Relaxed structures from a DFT study of Sn on P's site at the intrinsic stacking fault on (111) in InP (F-43m)

They can include metastable forms, forms that only their symmetry keeps from distorting, and reference structures, such as a clean host or a free molecule. Many lattices were held, and may come from another functional. Learned potentials proposed many of the starting structures, and made any amorphous part.

A periodic cell with the fault and a point defect at one site (96 In, 95 P and 1 Sn atoms, charge -1), relaxed in r2SCAN:
192
Lattice="12.6145 -7.283 0 0 14.566 0 0 0 27.4822" pbc="T T T"
In 8.41 0 -0.002
In 4.205 7.283 -0.002
P 6.294 -3.634 2.555
P 10.51 -3.642 2.558
P 0 0 2.559
P 4.206 0.002 2.558
P 8.41 0 2.571
P 2.105 3.641 2.558
P 6.321 3.649 2.555
P 10.513 3.639 2.558
P 0 7.267 2.555
P 4.205 7.283 2.571
P 8.408 7.285 2.558
P 2.101 10.922 2.558
In 8.397 -4.848 3.401
In 2.104 -1.215 3.417
In 6.304 -1.211 3.43
In 10.511 -1.219 3.43
In 0 2.43 3.417
In 4.218 2.435 3.401
In 8.414 2.429 3.43
In 2.103 6.064 3.43
In 6.311 6.072 3.43
In 10.51 6.068 3.417
In 0 9.695 3.401
In 4.201 9.712 3.43
P 8.385 -4.842 5.964
P 2.102 -1.214 5.983
P 6.301 -1.21 6.002
P 10.512 -1.222 6.002
P 0 2.427 5.983
P 4.23 2.442 5.964
P 8.417 2.431 6.002
P 2.103 6.061 6.002
P 6.314 6.073 6.002
P 10.512 6.069 5.983
P 0 9.681 5.964
P 4.198 9.714 6.002
In 10.486 -6.054 6.813
In 2.129 1.229 6.812
In 0 12.107 6.813
In 4.197 -2.423 6.869
In 8.402 -2.428 6.861
In 6.311 1.22 6.861
In 10.516 1.207 6.861
In 0 4.845 6.869
In 4.213 4.855 6.861
In 8.418 4.86 6.869
In 2.099 8.49 6.861
In 6.304 8.503 6.861
P 10.487 -6.055 9.36
P 4.193 -2.421 9.441
P 8.404 -2.431 9.43
P 2.128 1.228 9.359
P 6.308 1.22 9.43
P 10.518 1.21 9.43
P 0 4.841 9.441
P 4.211 4.852 9.43
P 8.422 4.862 9.441
P 2.098 8.493 9.43
P 6.307 8.502 9.43
P 0 12.108 9.36
In 0.001 0 10.159
In 10.504 -3.658 10.302
In 6.297 -3.636 10.302
In 4.196 0.014 10.302
In 8.41 -0.001 10.285
In 2.111 3.625 10.302
In 6.318 3.647 10.302
In 10.53 3.642 10.302
In 0.001 7.27 10.302
In 4.205 7.283 10.285
In 8.42 7.297 10.302
In 2.085 10.925 10.302
P 6.289 -3.632 12.882
P 10.467 -3.597 12.881
Sn 0.002 -0.002 12.861
P 4.268 0.016 12.881
P 8.411 -0.002 12.861
P 10.495 3.578 12.881
P 2.149 3.687 12.881
P 6.326 3.651 12.883
P 0 7.261 12.882
P 4.205 7.282 12.862
P 8.347 7.299 12.881
P 2.119 10.861 12.881
In 4.18 -2.414 13.727
In 8.381 -2.404 13.734
In 6.345 1.225 13.734
In 10.505 1.174 13.735
In 0 4.827 13.727
In 4.235 4.88 13.734
In 8.434 4.869 13.727
In 2.111 8.458 13.734
In 6.27 8.509 13.735
In 2.197 1.268 13.777
In 10.419 8.549 13.776
In 0 12.028 13.776
P 4.196 -2.422 16.32
P 8.403 -2.423 16.322
P 6.316 1.218 16.322
P 10.512 1.205 16.322
P 0.001 4.844 16.32
P 4.213 4.86 16.322
P 8.42 4.861 16.32
P 2.103 8.488 16.322
P 6.3 8.501 16.322
P 10.477 -6.049 16.366
P 2.139 1.234 16.366
P 0.001 12.096 16.366
In 0.001 0 17.118
In 6.299 -3.636 17.168
In 10.504 -3.631 17.194
In 4.219 0.002 17.194
In 8.41 0 17.178
In 6.317 3.647 17.168
In 10.508 3.628 17.194
In 2.112 3.652 17.194
In 0.001 7.272 17.168
In 4.205 7.283 17.178
In 8.397 7.285 17.194
In 2.108 10.912 17.194
P 0.001 0 19.718
P 6.309 -3.642 19.751
P 10.512 -3.631 19.77
P 4.215 -0.005 19.77
P 8.41 0 19.757
P 6.307 3.641 19.751
P 10.504 3.636 19.77
P 2.103 3.652 19.77
P 0.001 7.284 19.751
P 4.205 7.283 19.757
P 8.401 7.278 19.77
P 2.112 10.919 19.77
In 8.41 -4.855 20.607
In 2.095 -1.209 20.596
In 6.314 -1.219 20.616
In 10.514 -1.206 20.616
In 0.001 2.418 20.596
In 4.206 2.428 20.607
In 8.403 2.425 20.616
In 2.102 6.077 20.616
In 6.302 6.064 20.616
In 10.521 6.074 20.596
In 0.001 9.71 20.607
In 4.213 9.708 20.616
P 8.409 -4.855 23.186
P 2.1 -1.212 23.176
P 6.311 -1.215 23.191
P 10.513 -1.211 23.191
P 0.001 2.424 23.176
P 4.206 2.428 23.186
P 8.408 2.426 23.191
P 2.103 6.072 23.191
P 6.305 6.068 23.191
P 10.515 6.071 23.176
P 0.001 9.71 23.186
P 4.208 9.709 23.191
In 10.513 -6.069 24.036
In 4.202 -2.425 24.033
In 8.412 -2.428 24.045
In 2.102 1.214 24.036
In 6.306 1.213 24.045
In 10.512 1.216 24.045
In 0.001 4.851 24.033
In 4.204 4.855 24.045
In 8.414 4.858 24.033
In 2.103 8.499 24.045
In 6.31 8.496 24.045
In 0.001 12.139 24.036
P 10.512 -6.069 26.611
P 4.2 -2.425 26.607
P 8.409 -2.427 26.619
P 2.103 1.214 26.611
P 6.309 1.214 26.619
P 10.512 1.212 26.619
P 0 4.85 26.607
P 4.206 4.856 26.619
P 8.415 4.858 26.607
P 2.103 8.495 26.619
P 6.306 8.497 26.619
P 0 12.138 26.611
In 6.301 -3.638 27.467
In 10.513 -3.642 27.47
In 0 0 27.47
In 4.205 0 27.47
In 2.103 3.641 27.47
In 6.314 3.645 27.467
In 10.513 3.642 27.47
In 0 7.275 27.467
In 8.41 7.283 27.47
In 2.103 10.925 27.47

A periodic cell with the fault and a point defect at one site (96 In, 95 P and 1 Sn atoms, charge -1), relaxed in r2SCAN:
192
Lattice="12.6145 -7.283 0 0 14.566 0 0 0 27.4822" pbc="T T T"
In 10.517 -3.644 0.001
In 6.302 3.638 0.001
In 2.103 10.93 0.001
P 6.305 -3.641 2.561
P 10.513 -3.642 2.573
P 0 0 2.565
P 4.205 0 2.564
P 8.408 0.002 2.561
P 2.102 3.641 2.564
P 6.306 3.641 2.573
P 10.514 3.642 2.561
P -0.001 7.28 2.561
P 4.206 7.281 2.561
P 8.411 7.285 2.561
P 2.102 10.925 2.573
In 8.406 -4.854 3.42
In 2.103 -1.212 3.425
In 6.308 -1.214 3.422
In 10.509 -1.211 3.42
In 0.002 2.426 3.425
In 4.203 2.426 3.425
In 8.413 2.429 3.42
In 2.102 6.07 3.422
In 6.311 6.072 3.42
In 10.512 6.069 3.422
In 0 9.706 3.42
In 4.205 9.707 3.42
P 8.402 -4.851 5.991
P 2.102 -1.213 5.995
P 6.306 -1.214 5.994
P 10.505 -1.21 5.991
P 0.001 2.427 5.995
P 4.203 2.427 5.995
P 8.417 2.431 5.991
P 2.102 6.068 5.994
P 6.314 6.073 5.991
P 10.512 6.069 5.994
P 0 9.701 5.991
P 4.204 9.702 5.991
In 10.505 -6.064 6.844
In 12.607 -2.425 6.844
In 6.314 1.219 6.844
In 4.213 4.858 6.844
In 0.001 12.129 6.844
In 4.203 12.13 6.844
In 8.408 -2.427 6.861
In 2.102 1.213 6.864
In 10.512 1.213 6.862
In 8.411 4.856 6.86
In 2.102 8.494 6.861
In 6.307 8.497 6.862
P 10.497 -6.061 9.409
P 8.412 -2.428 9.431
P 12.6 -2.419 9.409
P 2.103 1.214 9.427
P 6.322 1.222 9.409
P 10.513 1.214 9.431
P 4.219 4.864 9.409
P 8.408 4.854 9.431
P 2.103 8.499 9.431
P 6.307 8.497 9.431
P -0.001 12.121 9.409
P 4.205 12.121 9.409
In 6.309 -3.641 10.298
In 10.515 -3.643 10.303
In 4.228 -0.013 10.251
In 8.411 -0.001 10.297
In 6.304 3.64 10.303
In 10.511 3.642 10.298
In 2.102 3.668 10.251
In 0.001 7.284 10.298
In 4.205 7.284 10.297
In 8.409 7.282 10.297
In 12.592 7.27 10.25
In 2.102 10.928 10.303
P 4.229 -0.014 12.805
P 2.103 3.67 12.805
P 12.59 7.269 12.804
P 6.311 -3.64 12.873
P 10.524 -3.648 12.881
P 8.411 -0.003 12.872
P 6.295 3.635 12.881
P 10.509 3.642 12.872
P 0.003 7.286 12.873
P 4.203 7.286 12.872
P 8.409 7.28 12.872
P 2.103 10.938 12.881
In 2.102 1.214 13.614
In 4.213 -2.411 13.743
In 8.419 -2.432 13.736
In 6.297 1.198 13.743
In 10.512 1.214 13.731
In 0.019 4.854 13.743
In 4.186 4.854 13.743
In 8.401 4.85 13.736
In 12.606 4.873 13.742
In 2.103 8.507 13.736
In 6.307 8.497 13.731
In 10.523 8.481 13.742
P 8.429 -2.438 16.316
P 12.601 -2.365 16.322
Sn 2.103 1.214 16.319
P 6.37 1.195 16.322
P 10.513 1.214 16.309
P 8.391 4.844 16.316
P 12.568 4.811 16.321
P 4.22 4.919 16.322
P 2.103 8.519 16.316
P 6.308 8.497 16.309
P 10.451 8.478 16.321
P 4.252 12.095 16.322
In 10.537 -3.656 17.157
In 4.302 -0.054 17.221
In 8.447 -0.017 17.172
In 12.612 0.04 17.172
In 6.284 3.628 17.157
In 10.48 3.619 17.171
In 2.104 3.752 17.22
In 12.519 7.228 17.221
In 4.209 7.323 17.172
In 8.374 7.266 17.171
In 6.341 10.902 17.172
In 2.103 10.953 17.157
P 10.52 -3.646 19.741
P 6.3 3.637 19.741
P 2.103 10.934 19.741
P 6.322 -3.644 19.754
P 4.248 -0.025 19.805
P 8.419 -0.011 19.755
P 10.498 3.639 19.754
P 2.103 3.691 19.805
P 0.005 7.297 19.755
P 4.2 7.296 19.755
P 8.401 7.272 19.754
P 12.571 7.258 19.805
In 2.103 -1.204 20.597
In 6.333 -1.229 20.649
In 10.525 -1.218 20.599
In 0.009 2.423 20.597
In 4.197 2.423 20.597
In 8.4 2.419 20.599
In 12.613 2.441 20.599
In 2.103 6.099 20.649
In 6.295 6.065 20.599
In 10.486 6.054 20.649
In 4.208 9.724 20.599
In 8.421 9.702 20.599
P 8.415 -4.859 23.182
P 2.102 -1.214 23.184
P 6.325 -1.225 23.222
P 10.519 -1.216 23.182
P -0.001 2.428 23.184
P 4.206 2.428 23.184
P 8.404 2.424 23.182
P 2.102 6.09 23.222
P 6.301 6.067 23.182
P 10.494 6.059 23.222
P 0 9.717 23.182
P 4.206 9.717 23.182
In 10.515 -6.07 24.042
In 4.203 -2.424 24.042
In 2.103 1.214 24.035
In 6.304 1.213 24.042
In 10.512 1.214 24.031
In 0.002 4.852 24.042
In 4.202 4.853 24.042
In 6.308 8.497 24.031
In 0.001 12.141 24.043
In 8.428 -2.437 24.053
In 8.392 4.845 24.054
In 2.103 8.517 24.053
P 10.513 -6.068 26.62
P 4.204 -2.428 26.62
P 8.417 -2.432 26.628
P 2.102 1.214 26.615
P 6.307 1.214 26.62
P 10.512 1.214 26.61
P 0 4.854 26.62
P 4.205 4.854 26.62
P 8.402 4.851 26.628
P 2.103 8.505 26.628
P 6.307 8.497 26.61
P 0.001 12.138 26.62
In 6.307 -3.642 27.469
In 0.001 0 27.472
In 4.204 0 27.472
In 8.411 0.001 27.469
In 2.103 3.641 27.472
In 10.512 3.641 27.469
In 0 7.283 27.469
In 4.206 7.283 27.469
In 8.409 7.283 27.469

A periodic cell with the fault and a point defect at one site (96 In, 95 P and 1 Sn atoms, charge -1), relaxed in r2SCAN:
192
Lattice="12.6145 -7.283 0 0 14.566 0 0 0 27.4822" pbc="T T T"
P 10.488 -3.627 2.529
P 6.332 3.655 2.529
P 2.103 10.896 2.529
P 6.302 -3.639 2.566
P 0.001 0 2.554
P 4.205 0 2.554
P 8.404 0.003 2.566
P 2.103 3.641 2.554
P 10.518 3.644 2.567
P 0 7.277 2.566
P 4.205 7.277 2.567
P 8.415 7.286 2.566
In 8.407 -4.85 3.426
In 12.587 -4.839 3.384
In 6.301 -1.21 3.433
In 10.506 -1.214 3.426
In 4.234 2.444 3.384
In 8.413 2.433 3.426
In 2.102 6.062 3.433
In 6.313 6.069 3.426
In 10.519 6.073 3.433
In 0.003 9.706 3.426
In 4.202 9.706 3.426
In 2.103 13.319 3.383
P 12.586 -4.839 5.933
P 4.233 2.444 5.933
P 2.104 13.319 5.933
P 8.412 -4.853 5.995
P 6.305 -1.212 6.005
P 10.512 -1.217 5.996
P 8.408 2.43 5.996
P 2.103 6.066 6.005
P 6.309 6.066 5.996
P 10.516 6.071 6.005
P 0.003 9.712 5.996
P 4.202 9.712 5.996
In 2.103 1.214 6.721
In 10.512 1.214 6.845
In 6.307 8.497 6.845
In 10.522 -6.064 6.866
In 4.197 -2.422 6.866
In 8.409 -2.427 6.865
In 6.298 1.219 6.866
In 0.002 4.846 6.866
In 4.206 4.845 6.866
In 8.413 4.857 6.864
In 2.102 8.495 6.865
In 0.01 12.144 6.866
P 8.424 -2.435 9.439
P 12.592 -2.368 9.439
Sn 2.105 1.214 9.417
P 6.372 1.205 9.439
P 10.514 1.214 9.417
P 8.396 4.848 9.439
P 12.576 4.806 9.439
P 4.229 4.915 9.439
P 2.104 8.513 9.439
P 6.309 8.498 9.416
P 10.45 8.489 9.439
P 4.245 12.089 9.439
In 10.531 -3.651 10.293
In 4.304 -0.055 10.329
In 8.448 -0.009 10.291
In 12.608 0.037 10.292
In 6.29 3.632 10.293
In 10.486 3.616 10.291
In 2.104 3.753 10.328
In 12.521 7.229 10.328
In 4.216 7.32 10.291
In 8.375 7.273 10.291
In 2.103 10.946 10.293
In 6.335 10.899 10.291
P 6.314 -3.646 12.88
P 10.52 -3.646 12.883
P 4.242 -0.021 12.922
P 8.418 -0.003 12.88
P 6.299 3.637 12.883
P 10.506 3.637 12.88
P 2.103 3.684 12.921
P 0 7.291 12.88
P 4.206 7.292 12.88
P 8.403 7.28 12.88
P 12.578 7.262 12.921
P 2.102 10.934 12.883
In 8.417 -2.431 13.733
In 2.102 1.214 13.677
In 10.513 1.214 13.739
In 8.402 4.851 13.733
In 2.103 8.505 13.733
In 6.308 8.497 13.739
In 12.61 -2.416 13.758
In 6.32 1.212 13.757
In 12.607 4.845 13.758
In 4.21 4.868 13.757
In 10.499 8.495 13.757
In 4.213 12.128 13.757
P 10.504 -6.063 16.34
P 8.407 -2.426 16.321
P 12.605 -2.423 16.34
P 2.102 1.214 16.283
P 6.316 1.22 16.34
P 10.512 1.214 16.325
P 4.214 4.86 16.34
P 8.412 4.857 16.321
P 2.103 8.495 16.321
P 6.308 8.497 16.325
P 0.001 12.129 16.34
P 4.204 12.128 16.34
In 6.31 -3.643 17.181
In 10.505 -3.637 17.188
In 0.007 0.005 17.158
In 4.198 0.004 17.156
In 8.414 -0.001 17.18
In 2.102 3.634 17.157
In 6.315 3.646 17.187
In 10.51 3.64 17.18
In 0 7.287 17.181
In 4.206 7.287 17.18
In 8.407 7.282 17.18
In 2.102 10.916 17.188
P 0.003 0.002 19.739
P 4.201 0.002 19.738
P 2.102 3.638 19.738
P 6.309 -3.643 19.756
P 10.51 -3.64 19.763
P 8.412 -0.001 19.756
P 6.309 3.642 19.762
P 10.51 3.64 19.756
P -0.001 7.285 19.756
P 4.205 7.285 19.756
P 8.407 7.282 19.756
P 2.102 10.922 19.763
In 2.102 -1.21 20.603
In 6.302 -1.211 20.598
In 10.513 -1.212 20.613
In 0.003 2.426 20.603
In 4.202 2.426 20.603
In 8.41 2.426 20.613
In 12.613 2.428 20.613
In 2.103 6.063 20.598
In 6.306 6.07 20.613
In 10.517 6.072 20.598
In 4.207 9.711 20.613
In 8.409 9.709 20.613
P 2.102 -1.212 23.179
P 6.302 -1.211 23.171
P 10.511 -1.212 23.187
P 0.001 2.427 23.179
P 4.203 2.427 23.178
P 8.411 2.427 23.187
P 12.613 2.426 23.187
P 2.102 6.063 23.172
P 6.308 6.07 23.187
P 10.517 6.072 23.172
P 4.206 9.709 23.187
P 8.407 9.71 23.187
In 10.512 -6.069 24.036
In 4.204 -2.427 24.036
In 8.402 -2.423 24.032
In 2.103 1.214 24.041
In 6.306 1.213 24.036
In 10.511 1.214 24.049
In 0 4.854 24.036
In 4.204 4.855 24.036
In 8.417 4.859 24.033
In 2.102 8.488 24.032
In 6.307 8.496 24.049
In 0 12.139 24.036
P 10.511 -6.068 26.607
P 8.396 -2.42 26.602
P 12.613 -2.428 26.607
P 2.102 1.214 26.612
P 6.307 1.214 26.607
P 10.512 1.214 26.621
P 4.205 4.855 26.607
P 8.422 4.862 26.602
P 2.102 8.481 26.602
P 6.307 8.496 26.621
P 0 12.137 26.607
P 4.204 12.137 26.607
In 10.499 -3.634 27.449
In 6.319 3.648 27.448
In 2.102 10.909 27.449
In 6.303 -3.64 27.477
In 4.207 -0.002 27.47
In 8.406 0.002 27.478
In 2.102 3.644 27.47
In 10.516 3.643 27.478
In -0.001 7.278 27.478
In 4.205 7.279 27.478
In 8.413 7.285 27.478
In 12.612 7.282 27.469

A periodic cell with the fault and a point defect at one site (96 In, 95 P and 1 Sn atoms, charge -1), relaxed in r2SCAN:
192
Lattice="12.6145 -7.283 0 0 14.566 0 0 0 27.4822" pbc="T T T"
In 10.514 -3.651 -0.002
In 4.196 0.006 -0.002
In 2.102 3.632 -0.002
In 10.521 3.649 -0.002
In 8.42 7.288 -0.002
In 2.095 10.931 -0.002
P 6.323 -3.649 2.568
P 10.493 -3.581 2.572
Sn 0 0.002 2.566
P 4.267 -0.011 2.572
P 8.41 0.001 2.555
P 6.292 3.634 2.568
P 10.471 3.595 2.572
P 2.123 3.702 2.572
P 0 7.302 2.567
P 4.205 7.285 2.555
P 8.348 7.272 2.572
P 2.144 10.879 2.572
In 8.429 -4.865 3.416
In 6.343 -1.226 3.422
In 10.507 -1.176 3.421
In 4.187 2.418 3.416
In 8.381 2.406 3.421
In 2.109 6.107 3.422
In 6.273 6.057 3.421
In 0.001 9.733 3.416
In 4.235 9.689 3.421
In 2.199 -1.267 3.464
In 0.001 2.54 3.464
In 10.417 6.015 3.463
P 8.416 -4.858 5.999
P 6.316 -1.223 6.005
P 10.517 -1.2 6.005
P 4.199 2.425 5.999
P 8.397 2.427 6.005
P 2.098 6.083 6.005
P 6.299 6.06 6.005
P 0 9.719 5.999
P 4.218 9.71 6.005
P 2.145 -1.237 6.051
P 0 2.478 6.051
P 10.47 6.046 6.05
In 10.522 -6.074 6.846
In 2.093 1.209 6.847
In 0 12.151 6.847
In 4.23 -2.441 6.898
In 8.422 -2.429 6.853
In 6.3 1.207 6.853
In 10.509 1.226 6.852
In 8.385 4.842 6.898
In 0 4.885 6.898
In 4.194 4.854 6.853
In 2.106 8.509 6.853
In 6.316 8.489 6.853
P 10.512 -6.068 9.433
P 8.415 -2.428 9.434
P 2.103 1.215 9.433
P 6.303 1.211 9.434
P 10.51 1.221 9.434
P 4.199 4.855 9.434
P 2.104 8.504 9.434
P 6.311 8.494 9.434
P 0 12.139 9.433
P 4.223 -2.437 9.47
P 8.392 4.846 9.47
P 0 4.877 9.47
In 6.324 -3.65 10.308
In 10.514 -3.643 10.295
In 0 0.002 10.29
In 4.202 0.001 10.296
In 8.41 0.001 10.29
In 2.1 3.64 10.295
In 6.29 3.633 10.308
In 10.513 3.646 10.295
In 0 7.304 10.309
In 4.205 7.284 10.29
In 8.413 7.284 10.295
In 2.101 10.929 10.295
P 6.313 -3.644 12.888
P 10.51 -3.642 12.879
P -0.001 0.001 12.875
P 4.204 0.002 12.879
P 8.409 0.001 12.875
P 2.103 3.641 12.879
P 6.3 3.639 12.888
P 10.513 3.642 12.878
P -0.001 7.291 12.889
P 4.204 7.284 12.875
P 8.409 7.285 12.879
P 2.1 10.925 12.879
In 10.513 -6.069 13.737
In 4.204 -2.427 13.728
In 8.413 -2.424 13.74
In 2.1 1.214 13.737
In 6.307 1.21 13.741
In 10.507 1.217 13.741
In -0.001 4.856 13.728
In 4.2 4.858 13.74
In 8.409 4.856 13.728
In 2.106 8.5 13.741
In 6.306 8.493 13.74
In -0.001 12.141 13.737
P 10.512 -6.069 16.317
P 4.201 -2.425 16.308
P 8.409 -2.425 16.32
P 2.102 1.214 16.317
P 6.309 1.214 16.32
P 10.51 1.213 16.32
P 0 4.852 16.308
P 4.205 4.858 16.32
P 8.412 4.858 16.308
P 2.104 8.496 16.32
P 6.305 8.497 16.32
P 0 12.139 16.316
In 6.301 -3.638 17.166
In 10.513 -3.64 17.17
In 0 0.001 17.174
In 4.205 0 17.17
In 8.409 0.001 17.181
In 2.101 3.643 17.17
In 6.313 3.645 17.166
In 10.511 3.643 17.17
In 0 7.277 17.166
In 4.205 7.284 17.181
In 8.409 7.283 17.17
In 2.103 10.926 17.17
P 6.295 -3.634 19.736
P 10.51 -3.641 19.74
P 0 0 19.744
P 4.206 0.002 19.74
P 2.104 3.642 19.74
P 6.319 3.649 19.736
P 10.512 3.641 19.74
P 0 7.27 19.736
P 8.408 7.284 19.74
P 2.102 10.924 19.74
P 8.409 0 19.753
P 4.204 7.283 19.753
In 8.398 -4.848 20.584
In 2.104 -1.214 20.602
In 6.305 -1.212 20.61
In 10.512 -1.217 20.61
In 0 2.43 20.602
In 4.216 2.435 20.584
In 8.413 2.429 20.61
In 2.103 6.066 20.611
In 6.31 6.072 20.61
In 10.51 6.069 20.602
In 0 9.698 20.584
In 4.202 9.712 20.61
P 8.387 -4.842 23.147
P 4.228 2.441 23.148
P 0 9.684 23.147
P 2.102 -1.213 23.168
P 6.303 -1.21 23.181
P 10.512 -1.219 23.181
P 0 2.427 23.168
P 8.415 2.431 23.181
P 2.103 6.064 23.181
P 6.312 6.073 23.181
P 10.513 6.07 23.168
P 4.2 9.713 23.181
In 10.486 -6.053 24.001
In 4.199 -2.424 24.047
In 8.405 -2.427 24.042
In 2.129 1.229 24.001
In 6.31 1.218 24.042
In 10.514 1.21 24.042
In 0 4.848 24.047
In 4.21 4.856 24.042
In 8.416 4.859 24.047
In 2.1 8.493 24.042
In 6.305 8.501 24.042
In 0 12.109 24.001
P 10.487 -6.053 26.551
P 4.202 -2.425 26.618
P 8.41 -2.429 26.612
P 2.129 1.229 26.551
P 6.306 1.215 26.611
P 10.514 1.216 26.612
P 0 4.853 26.618
P 4.205 4.854 26.612
P 8.413 4.858 26.618
P 2.101 8.499 26.612
P 6.309 8.498 26.612
P 0.001 12.109 26.551
In 0.001 0 27.35
In 6.306 -3.64 27.475
In 8.41 0.001 27.464
In 6.309 3.643 27.476
In 0.001 7.282 27.475
In 4.205 7.284 27.465

A periodic cell with the fault and a point defect at one site (96 In, 95 P and 1 Sn atoms, charge -1), relaxed in r2SCAN:
192
Lattice="12.6145 -7.283 0 0 14.566 0 0 0 27.4822" pbc="T T T"
In 4.302 -0.055 0.032
In 2.103 3.754 0.032
In 12.517 7.226 0.032
P 6.319 -3.643 2.571
P 10.518 -3.644 2.564
P 4.247 -0.023 2.619
P 8.417 -0.009 2.572
P 6.302 3.639 2.564
P 10.501 3.64 2.572
P 2.103 3.69 2.619
P 0.005 7.295 2.571
P 4.201 7.294 2.572
P 8.403 7.274 2.571
P 12.573 7.259 2.619
P 2.103 10.932 2.564
In 2.103 -1.204 3.414
In 10.523 -1.216 3.419
In 0.009 2.423 3.414
In 4.197 2.423 3.414
In 8.402 2.421 3.419
In 12.612 2.439 3.419
In 6.297 6.067 3.419
In 4.208 9.721 3.419
In 8.418 9.704 3.419
In 6.332 -1.227 3.466
In 2.103 6.097 3.466
In 10.488 6.055 3.467
P 8.416 -4.859 6.001
P 2.103 -1.213 6.001
P 6.325 -1.223 6.039
P 10.518 -1.216 6.001
P 0.001 2.428 6.001
P 4.205 2.428 6.002
P 8.405 2.425 6.001
P 2.103 6.09 6.039
P 6.302 6.067 6.001
P 10.495 6.059 6.039
P 0 9.717 6.001
P 4.206 9.717 6.001
In 10.513 1.214 6.849
In 6.308 8.497 6.849
In 10.517 -6.069 6.861
In 4.204 -2.424 6.861
In 8.427 -2.437 6.872
In 2.103 1.214 6.854
In 6.304 1.214 6.861
In 8.394 4.846 6.873
In 0.003 4.853 6.861
In 4.204 4.853 6.86
In 2.103 8.517 6.872
In 0.002 12.142 6.86
P 10.513 -6.068 9.438
P 4.204 -2.427 9.438
P 8.417 -2.431 9.446
P 2.103 1.214 9.433
P 6.307 1.215 9.438
P 10.512 1.214 9.426
P 0 4.855 9.438
P 4.206 4.855 9.438
P 8.403 4.852 9.446
P 2.103 8.505 9.446
P 6.308 8.497 9.426
P 0.002 12.139 9.438
In 6.308 -3.643 10.291
In 10.517 -3.644 10.305
In 0.002 0.001 10.295
In 4.205 0.001 10.295
In 8.412 0.002 10.291
In 12.613 0.001 10.291
In 2.103 3.641 10.295
In 6.303 3.639 10.305
In 10.513 3.64 10.291
In 4.207 7.284 10.291
In 8.409 7.285 10.291
In 2.103 10.93 10.305
P 10.512 -3.641 12.882
P 0 0.001 12.875
P 4.204 0 12.875
P 8.411 0.003 12.871
P 12.611 0.001 12.87
P 2.102 3.641 12.875
P 6.307 3.642 12.882
P 10.513 3.639 12.87
P 4.208 7.283 12.87
P 8.408 7.286 12.87
P 2.102 10.925 12.882
P 6.306 10.921 12.87
In 4.207 -2.428 13.735
In 8.404 -2.425 13.728
In 2.102 1.214 13.738
In 6.308 1.212 13.735
In 10.511 1.214 13.739
In 0.001 4.858 13.735
In 4.203 4.857 13.735
In 8.414 4.858 13.728
In 12.612 4.855 13.735
In 2.102 8.491 13.728
In 6.307 8.497 13.739
In 10.51 8.495 13.735
P 10.51 -6.068 16.31
P 4.205 -2.429 16.31
P 8.398 -2.421 16.304
P 12.613 -2.426 16.31
P 2.102 1.214 16.314
P 6.309 1.215 16.31
P 10.512 1.214 16.318
P 4.206 4.857 16.31
P 8.421 4.862 16.304
P 2.102 8.484 16.304
P 6.307 8.497 16.318
P 0 12.137 16.31
In 6.305 -3.64 17.177
In 10.5 -3.634 17.151
In 4.207 -0.001 17.169
In 8.408 0.002 17.177
In 2.103 3.645 17.169
In 6.319 3.649 17.151
In 10.515 3.643 17.176
In -0.001 7.281 17.177
In 4.205 7.281 17.176
In 8.412 7.285 17.176
In 12.612 7.282 17.17
In 2.102 10.911 17.151
P 6.303 -3.639 19.747
P 10.489 -3.628 19.714
P 0.001 0.001 19.736
P 4.204 0.001 19.736
P 8.405 0.004 19.747
P 2.102 3.641 19.735
P 10.517 3.644 19.747
P 6.33 3.655 19.713
P -0.001 7.278 19.747
P 4.205 7.278 19.747
P 8.414 7.286 19.747
P 2.102 10.898 19.713
In 8.407 -4.851 20.608
In 12.588 -4.839 20.568
In 6.302 -1.21 20.612
In 10.507 -1.213 20.607
In 4.231 2.443 20.568
In 8.412 2.432 20.607
In 2.102 6.063 20.611
In 6.312 6.07 20.607
In 10.518 6.073 20.611
In 0.002 9.707 20.608
In 4.203 9.707 20.607
In 2.103 13.322 20.568
P 12.588 -4.839 23.119
P 4.231 2.444 23.118
P 2.103 13.322 23.118
P 8.411 -4.854 23.178
P 6.304 -1.211 23.183
P 10.512 -1.216 23.177
P 8.408 2.43 23.177
P 2.102 6.066 23.183
P 6.307 6.067 23.177
P 10.515 6.071 23.183
P 0.002 9.712 23.178
P 4.203 9.712 23.177
In 2.103 1.215 23.918
In 10.521 -6.065 24.046
In 4.197 -2.421 24.047
In 8.408 -2.426 24.041
In 6.298 1.218 24.046
In 10.512 1.214 24.03
In 0.001 4.846 24.047
In 4.203 4.846 24.046
In 8.412 4.857 24.041
In 2.103 8.495 24.041
In 6.307 8.497 24.03
In 0.008 12.145 24.046
P 8.424 -2.435 26.615
P 12.594 -2.368 26.62
Sn 2.101 1.214 26.616
P 6.37 1.203 26.62
P 10.512 1.214 26.603
P 8.396 4.848 26.615
P 12.574 4.807 26.62
P 4.226 4.915 26.62
P 2.103 8.514 26.615
P 6.307 8.498 26.603
P 10.451 8.486 26.619
P 4.246 12.091 26.62
In 10.531 -3.651 27.463
In 8.445 -0.013 27.471
In 12.61 0.038 27.47
In 6.289 3.631 27.463
In 10.483 3.618 27.47
In 4.212 7.321 27.47
In 8.375 7.27 27.469
In 2.102 10.946 27.463
In 6.337 10.902 27.47
